Relaxed structures from a DFT study of N on O's site next to a vacancy of O in SiO2 (P3221)

They can include metastable forms and reference structures, such as a clean host or a free molecule. Learned potentials proposed many of the starting structures, and made any amorphous part.

A periodic cell (NO94Si48, charge -1), relaxed in HSE06:
143
Lattice="-12.4556 4.3147 0 -2.4911 -12.9442 0 7.4733 4.3147 10.9336" pbc="T T T"
Si -6.186 -10.695 0.015
Si -8.645 -6.37 0.001
Si -1.211 -2.118 0.039
Si -8.789 2.155 0.095
O -2.263 -6.111 0.648
O -12.243 -6.091 0.731
O -7.229 -6.121 0.722
O -9.757 -1.812 0.711
O -4.789 -10.427 0.768
O -4.819 -1.76 0.76
O -12.297 2.391 0.843
O -7.375 2.438 0.823
O -12.249 -2.618 0.984
O -2.28 -11.193 1.058
O -9.741 -6.796 1.101
O -4.74 -6.842 1.128
O -7.284 -2.57 1.063
O -2.368 -2.587 1.051
O -4.818 1.823 1.086
O -9.858 1.615 1.179
Si -3.646 -10.833 1.829
Si -11.157 -6.559 1.831
Si -6.162 -6.586 1.835
Si -1.115 -6.4 1.751
Si -8.678 -2.279 1.817
Si -3.715 -2.235 1.836
Si -6.211 2.038 1.861
Si -11.262 1.875 2.012
O -11.617 -7.945 2.506
O -6.649 -7.949 2.545
O -0.812 -5.03 2.504
O -9.162 -3.632 2.534
O -4.214 -3.565 2.591
O -6.579 0.664 2.612
O -1.599 -7.61 2.701
O -1.61 0.811 2.659
O -3.393 -9.578 2.803
O -6.034 -5.429 2.948
O -8.475 -1.116 2.912
O -3.48 -1.042 2.892
O -6.053 3.223 2.947
O -11.024 -5.423 2.962
O 1.46 -1.122 2.953
Si 0.119 -4.062 3.477
Si -2.527 -8.513 3.646
Si -10.056 4.299 3.626
Si -7.605 -8.625 3.656
Si -10.11 -4.29 3.671
Si -5.126 -4.32 3.678
Si -7.567 -0.036 3.681
Si -2.601 0.051 3.68
O -1.016 -3.016 4.116
O -8.538 -7.511 4.345
O -3.608 1.129 4.335
O 1.491 1.116 4.335
O -3.572 -7.564 4.423
O -6.098 -3.265 4.403
O -11.039 -3.21 4.371
O -8.5 1.086 4.357
N 0.96 -4.823 4.63
O -1.596 -9.293 4.706
O -9.103 3.62 4.739
O -9.148 -4.997 4.765
O -4.178 -5.022 4.775
O -6.666 -0.745 4.819
O -4.2 3.634 4.795
O -1.747 -0.629 4.861
Si 1.304 -6.218 5.374
Si -1.188 -2.06 5.387
Si 1.349 2.288 5.43
Si -8.664 -6.354 5.465
Si -3.686 -6.373 5.502
Si -6.19 -2.112 5.527
Si -8.656 2.25 5.457
Si -3.706 2.261 5.477
O -7.233 -6.101 6.161
O -2.27 -6.091 6.191
O -9.707 -1.85 6.164
O -4.747 -1.895 6.209
O 0.207 -1.79 6.154
O -7.231 2.509 6.168
O -2.269 2.509 6.156
O 2.749 2.538 6.185
O 0.254 -6.752 6.545
O -2.248 -2.645 6.474
O 0.248 1.847 6.521
O -4.753 -6.828 6.621
O 2.729 -2.483 6.582
O -4.75 1.78 6.608
O -7.222 6.118 6.596
O -7.23 -2.559 6.665
Si -1.163 2.078 7.249
Si -6.186 -6.562 7.297
Si -1.15 -6.534 7.267
Si -8.69 -2.288 7.302
Si -3.617 -2.35 7.269
Si 1.286 -2.246 7.254
Si -6.184 2.04 7.296
Si 3.809 2.058 7.301
O 3.314 -7.964 8.043
O -1.66 -7.884 8.014
O 0.833 -3.589 8.012
O -6.68 0.679 7.996
O -1.589 0.7 7.964
O 3.324 0.679 7.979
O -4.191 5.015 7.984
O -4.071 -3.683 8.066
O -3.421 -1.15 8.336
O -6.051 -5.4 8.405
O -1.051 -5.391 8.407
O 3.901 -5.441 8.425
O 1.404 -1.068 8.36
O -6.051 3.2 8.407
O -1.038 3.245 8.355
O 3.941 3.18 8.451
Si -5.08 -4.347 9.145
Si -0.095 -4.311 9.106
Si -7.617 -0.019 9.11
Si -2.528 -0.022 9.054
Si 2.364 -0.001 9.083
Si -5.102 4.298 9.105
Si -0.12 4.343 9.1
Si 2.394 -8.663 9.157
O -3.483 1.077 9.741
O -5.991 -3.189 9.79
O -1.038 -3.232 9.845
O 3.893 -3.236 9.811
O 1.46 1.126 9.793
O -6.035 5.385 9.827
O -1.098 5.384 9.848
O 1.452 -7.571 9.876
O 0.851 -5.023 10.204
O -6.667 -0.693 10.229
O -1.61 -0.694 10.196
O 3.265 -0.721 10.208
O -4.139 3.586 10.182
O 0.795 3.623 10.218
O -4.273 -5.093 10.325
O 5.831 3.584 10.265
Si -6.169 -2.058 10.921
Si 3.78 -2.07 10.919
Si -3.667 2.21 10.875
Si 1.275 2.26 10.924

A periodic cell (NO94Si48, charge -1), relaxed in DD-r2SCAN (41.7% exact exchange):
143
Lattice="-12.2604 4.2471 0 -2.4521 -12.7414 0 7.3562 4.2471 10.7833" pbc="T T T"
Si -6.071 -10.499 0.012
Si -8.491 -6.238 0
Si -1.178 -2.057 0.04
Si -8.634 2.144 0.094
O -2.17 -6.015 0.583
O -4.652 -10.26 0.703
O -11.988 -5.986 0.672
O -7.057 -6.018 0.666
O -9.546 -1.782 0.656
O -4.678 -1.741 0.695
O -12.042 2.355 0.775
O -7.201 2.404 0.763
O -11.997 -2.584 1.015
O -2.18 -10.999 1.104
O -9.526 -6.682 1.133
O -7.109 -2.523 1.1
O -2.264 -2.541 1.101
O -4.681 1.794 1.119
O -4.609 -6.727 1.156
O -9.647 1.596 1.209
Si -1.085 -6.331 1.724
Si -3.579 -10.692 1.808
Si -10.96 -6.467 1.805
Si -6.048 -6.503 1.809
Si -8.524 -2.261 1.794
Si -3.644 -2.229 1.816
Si -6.094 1.984 1.835
Si -11.071 1.839 1.98
O -11.447 -7.849 2.435
O -6.569 -7.865 2.465
O -0.823 -4.996 2.526
O -9.038 -3.611 2.466
O -4.175 -3.565 2.509
O -6.498 0.608 2.534
O -1.617 -7.554 2.605
O -1.623 0.732 2.561
O -3.396 -9.488 2.841
O -8.379 -1.13 2.914
O -3.482 -1.073 2.909
O 1.408 -1.114 2.94
O -5.982 3.132 2.948
O -10.878 -5.365 2.958
O -5.972 -5.388 2.953
Si 0.091 -3.987 3.44
Si -7.51 -8.486 3.603
Si -2.536 -8.379 3.606
Si -9.978 -4.214 3.623
Si -5.082 -4.249 3.63
Si -7.48 -0.027 3.63
Si -2.598 0.044 3.628
Si -9.924 4.252 3.573
O -1.033 -2.929 4.037
O -8.427 -7.349 4.245
O -8.388 1.129 4.248
O -3.571 1.159 4.238
O 1.444 1.163 4.227
O -3.56 -7.383 4.321
O -6.036 -3.156 4.293
O -10.893 -3.107 4.268
N 0.925 -4.683 4.626
O -1.613 -9.088 4.704
O -9.031 -4.874 4.741
O -8.99 3.621 4.713
O -4.155 -4.886 4.766
O -6.596 -0.68 4.797
O -1.748 -0.582 4.825
O -4.151 3.625 4.764
Si 1.295 -6.091 5.31
Si -1.163 -2 5.318
Si -8.518 -6.232 5.39
Si -3.628 -6.238 5.436
Si -6.088 -2.048 5.448
Si -8.511 2.251 5.379
Si -3.635 2.254 5.401
Si 1.337 2.286 5.359
O -7.077 -6.005 6.044
O -9.505 -1.825 6.041
O 0.244 -1.741 6.035
O -7.076 2.481 6.049
O -2.187 2.477 6.036
O -2.194 -5.991 6.068
O -4.633 -1.856 6.081
O 2.753 2.509 6.064
O -2.172 -2.599 6.426
O 0.294 -6.646 6.495
O 2.728 -2.441 6.522
O -4.634 1.756 6.548
O 0.294 1.808 6.473
O -7.066 6.017 6.54
O -4.636 -6.717 6.582
O -7.072 -2.524 6.608
Si 1.274 -2.234 7.148
Si -6.084 -6.481 7.204
Si -1.124 -6.451 7.168
Si -8.54 -2.279 7.202
Si -3.558 -2.331 7.171
Si -6.078 1.989 7.194
Si -1.132 2.019 7.15
Si 3.759 2.004 7.2
O -6.602 0.629 7.847
O -1.589 0.64 7.811
O 3.242 0.631 7.831
O -4.151 4.893 7.845
O 3.243 -7.888 7.894
O -1.659 -7.8 7.866
O -4.046 -3.665 7.917
O 0.796 -3.578 7.858
O -5.998 -5.355 8.336
O 3.815 -5.399 8.346
O -1.063 -5.345 8.331
O -3.403 -1.17 8.268
O 1.358 -1.099 8.286
O -5.983 3.108 8.332
O -1.045 3.146 8.282
O 3.853 3.09 8.372
Si -2.519 -0.019 8.93
Si 2.326 -8.525 9.031
Si -5.036 -4.279 9.024
Si -0.123 -4.238 8.98
Si -7.527 -0.019 8.984
Si 2.297 -0.002 8.959
Si -5.057 4.232 8.986
Si -0.145 4.272 8.977
O -5.928 -3.102 9.631
O 3.799 -3.148 9.638
O -3.456 1.111 9.559
O 1.401 1.143 9.62
O 1.4 -7.403 9.692
O -1.049 -3.127 9.665
O -5.978 5.345 9.654
O -1.111 5.333 9.68
O 0.808 -4.893 10.107
O 3.195 -0.663 10.105
O -6.587 -0.639 10.124
O -1.613 -0.629 10.099
O -4.11 3.576 10.096
O 0.764 3.608 10.117
O -4.225 -4.973 10.216
O 5.708 3.575 10.169
Si -3.593 2.199 10.725
Si -6.053 -1.997 10.775
Si 3.737 -2.013 10.766
Si 1.273 2.245 10.773

A periodic cell (NO94Si48, charge -1), relaxed in r2SCAN:
143
Lattice="-12.2978 4.2601 0 -2.4596 -12.7802 0 7.3787 4.2601 10.8319" pbc="T T T"
Si -6.083 -10.519 0.008
Si -8.512 -6.245 0
Si -1.175 -2.05 0.038
Si -8.656 2.16 0.096
O -11.992 -5.994 0.647
O -7.05 -6.024 0.644
O -2.146 -6.033 0.555
O -9.541 -1.773 0.634
O -4.635 -10.282 0.676
O -4.659 -1.736 0.668
O -12.047 2.375 0.748
O -7.195 2.423 0.739
O -11.999 -2.602 1.049
O -2.154 -11.034 1.141
O -2.238 -2.557 1.134
O -7.097 -2.538 1.133
O -4.664 1.786 1.146
O -4.594 -6.755 1.182
O -9.524 -6.717 1.164
O -9.65 1.588 1.239
Si -1.084 -6.372 1.733
Si -3.588 -10.742 1.817
Si -10.985 -6.497 1.812
Si -6.06 -6.532 1.815
Si -8.541 -2.277 1.804
Si -3.65 -2.249 1.823
Si -6.105 1.978 1.84
Si -11.105 1.832 1.989
O -11.488 -7.899 2.424
O -6.592 -7.918 2.449
O -9.069 -3.651 2.452
O -4.194 -3.612 2.487
O -6.523 0.579 2.519
O -1.637 0.688 2.534
O -1.632 -7.633 2.579
O -0.861 -5.039 2.577
O -3.448 -9.551 2.895
O -10.933 -5.399 2.991
O -6.015 -5.425 2.99
O -8.431 -1.152 2.954
O -3.527 -1.102 2.952
O 1.388 -1.13 2.977
O -6.019 3.121 2.983
Si 0.079 -4.002 3.464
Si -7.542 -8.513 3.617
Si -2.567 -8.414 3.624
Si -5.11 -4.262 3.643
Si -10.019 -4.227 3.638
Si -7.515 -0.025 3.647
Si -2.62 0.038 3.641
Si -9.968 4.268 3.59
O -1.06 -2.926 4.047
O -8.473 -7.355 4.239
O -8.432 1.155 4.243
O -3.597 1.182 4.23
O 1.423 1.188 4.222
O -3.596 -7.38 4.312
O -10.949 -3.098 4.263
O -6.074 -3.142 4.283
N 0.929 -4.666 4.675
O -1.634 -9.088 4.758
O -9.061 -4.862 4.783
O -4.174 -4.867 4.811
O -6.619 -0.65 4.842
O -9.023 3.664 4.759
O -4.163 3.666 4.805
O -1.758 -0.558 4.867
Si 1.308 -6.097 5.334
Si -1.16 -1.993 5.347
Si -8.538 -6.242 5.412
Si -8.531 2.271 5.404
Si -3.636 2.272 5.422
Si 1.344 2.303 5.387
Si -3.633 -6.243 5.459
Si -6.098 -2.042 5.469
O -7.071 -6.017 6.048
O -9.501 -1.824 6.041
O 0.273 -1.723 6.045
O -2.164 2.494 6.039
O -2.171 -5.998 6.066
O -4.62 -1.848 6.083
O -7.07 2.502 6.056
O 2.788 2.529 6.067
O 0.325 -6.674 6.548
O -2.149 -2.608 6.488
O 0.324 1.796 6.532
O -4.621 -6.744 6.634
O 2.763 -2.459 6.574
O -4.62 1.75 6.594
O -7.061 6.022 6.589
O -7.062 -2.545 6.657
Si -6.095 -6.511 7.237
Si -1.12 -6.48 7.199
Si -8.555 -2.299 7.231
Si -3.566 -2.343 7.207
Si 1.285 -2.251 7.181
Si -6.087 1.985 7.225
Si -1.129 2.011 7.185
Si 3.776 2 7.231
O -1.601 0.61 7.826
O 3.245 0.606 7.843
O -1.67 -7.853 7.876
O 3.252 -7.943 7.903
O -4.066 -3.701 7.935
O 0.791 -3.62 7.867
O -6.623 0.604 7.86
O -4.162 4.879 7.86
O -3.448 -1.186 8.335
O -1.071 3.134 8.345
O -6.042 -5.387 8.395
O -1.091 -5.38 8.391
O 3.808 -5.436 8.403
O 1.344 -1.126 8.353
O -6.017 3.099 8.392
O 3.843 3.082 8.429
Si -0.139 -4.249 9.019
Si -7.562 -0.019 9.023
Si -2.544 -0.016 8.974
Si 2.294 -0.002 9.001
Si -5.083 4.247 9.029
Si -0.158 4.285 9.017
Si 2.321 -8.549 9.068
Si -5.067 -4.29 9.068
O -3.489 1.142 9.578
O 1.381 1.164 9.64
O 1.38 -7.403 9.703
O -5.973 -3.094 9.655
O -1.078 -3.114 9.681
O 3.784 -3.139 9.655
O -6.022 5.384 9.671
O -1.139 5.368 9.7
O 0.802 -4.876 10.177
O -6.613 -0.61 10.194
O -1.63 -0.6 10.172
O 3.207 -0.633 10.176
O -4.13 3.622 10.175
O 0.763 3.649 10.186
O 5.716 3.617 10.237
O -4.246 -4.961 10.287
Si -6.065 -1.989 10.826
Si 3.756 -2.009 10.811
Si -3.595 2.222 10.776
Si 1.285 2.263 10.821
